Relaxed crystal structures

VTe4 (P4/mcc), relaxed in r2SCAN+rVV10:
{"group": "P4/mcc", "cell": {"a": 6.391, "c": 7.185}, "sites": [["V", "2a", 0, 0, 0.25], ["Te", "8m", 0.1408, 0.3172, 0]]}

CsRb2VTe4 (Pnma), relaxed in r2SCAN+rVV10:
{"group": "Pnma", "cell": {"a": 10.612, "b": 11.746, "c": 10.514}, "sites": [["Rb", "8d", 0.9568, 0.0425, 0.2056], ["Cs", "4c", 0.1435, 0.25, 0.6044], ["V", "4c", 0.2159, 0.25, 0.0225], ["Te", "8d", 0.3275, 0.0747, 0.9512], ["Te", "4c", 0.2061, 0.25, 0.2584], ["Te", "4c", 0.9954, 0.25, 0.9362]]}

Ba3VTe5 (P63/mcm), relaxed in r2SCAN:
{"group": "P6_3/mcm", "cell": {"a": 10.319, "c": 6.648}, "sites": [["Ba", "6g", 0.3763, 0, 0.25], ["V", "2b", 0, 0, 0], ["Te", "4d", "1/3", "2/3", 0], ["Te", "6g", 0.7728, 0, 0.25]]}

Cs3VTe3S (Pnma), relaxed in r2SCAN+rVV10:
{"group": "Pnma", "cell": {"a": 10.696, "b": 11.958, "c": 10.372}, "sites": [["Cs", "8d", 0.9525, 0.0538, 0.2071], ["Cs", "4c", 0.1464, 0.25, 0.5773], ["V", "4c", 0.2163, 0.25, 0.0239], ["Te", "8d", 0.3291, 0.0787, 0.9506], ["S", "4c", 0.2038, 0.25, 0.2281], ["Te", "4c", 1.0033, 0.25, 0.921]]}

Cs3VTe3Se (Pnma), relaxed in r2SCAN+rVV10:
{"group": "Pnma", "cell": {"a": 10.463, "b": 12.289, "c": 10.425}, "sites": [["Cs", "8d", 0.963, 0.0365, 0.1948], ["Cs", "4c", 0.1599, 0.25, 0.618], ["V", "4c", 0.2162, 0.25, 0.0268], ["Te", "8d", 0.3326, 0.0827, 0.958], ["Te", "4c", 0.2085, 0.25, 0.2651], ["Se", "4c", 0.0151, 0.25, 0.9432]]}

Cs3VTe3S (Pnma), relaxed in r2SCAN+rVV10:
{"group": "Pnma", "cell": {"a": 10.389, "b": 12.24, "c": 10.324}, "sites": [["Cs", "8d", 0.9645, 0.0364, 0.1911], ["Cs", "4c", 0.1659, 0.25, 0.6241], ["V", "4c", 0.2149, 0.25, 0.0273], ["Te", "8d", 0.3338, 0.0823, 0.9585], ["Te", "4c", 0.208, 0.25, 0.2682], ["S", "4c", 0.0251, 0.25, 0.9472]]}

Cs2RbVTe3Se (Pmn21), relaxed in r2SCAN+rVV10:
{"group": "Pmn2_1", "cell": {"a": 12.011, "b": 10.418, "c": 10.37}, "sites": [["Rb", "4b", 0.2083, 0.7113, 0.196], ["Cs", "4b", 0.2139, 0.2123, 0.3026], ["Cs", "2a", 0, 0.9069, 0.6146], ["Cs", "2a", 0, 0.4111, 0.8788], ["V", "2a", 0, 0.9659, 0.0228], ["V", "2a", 0, 0.4621, 0.4724], ["Te", "4b", 0.1698, 0.085, 0.9525], ["Te", "4b", 0.1727, 0.5761, 0.542], ["Te", "2a", 0, 0.9535, 0.262], ["Te", "2a", 0, 0.4609, 0.2326], ["Se", "2a", 0, 0.7632, 0.9411], ["Se", "2a", 0, 0.2596, 0.5553]]}

CsRb2VTe4 (Cmc21), relaxed in r2SCAN+rVV10:
{"group": "Cmc2_1", "cell": {"a": 11.734, "b": 13.079, "c": 8.868}, "sites": [["V", "4a", 0, 0.235, 0], ["Te", "8b", 0.1749, 0.214, 0.1582], ["Te", "4a", 0, 0.4094, 0.8841], ["Te", "4a", 0, 0.1018, 0.7968], ["Cs", "4a", 0, 0.3099, 0.4915], ["Rb", "8b", 0.2136, 0.9555, 0.0055]]}

CsRb2VTe4 (P212121), relaxed in r2SCAN+rVV10:
{"group": "P2_12_12_1", "cell": {"a": 10.406, "b": 12.268, "c": 10.377}, "sites": [["Cs", "4a", 0.9598, 0.0359, 0.4549], ["Rb", "4a", 0.9532, 0.4549, 0.4486], ["Rb", "4a", 0.139, 0.2554, 0.8514], ["V", "4a", 0.2165, 0.2462, 0.2736], ["Te", "4a", 0.3261, 0.0722, 0.2166], ["Te", "4a", 0.3362, 0.4084, 0.1938], ["Te", "4a", 0.2028, 0.2559, 0.5124], ["Te", "4a", 0.9944, 0.2456, 0.1787]]}
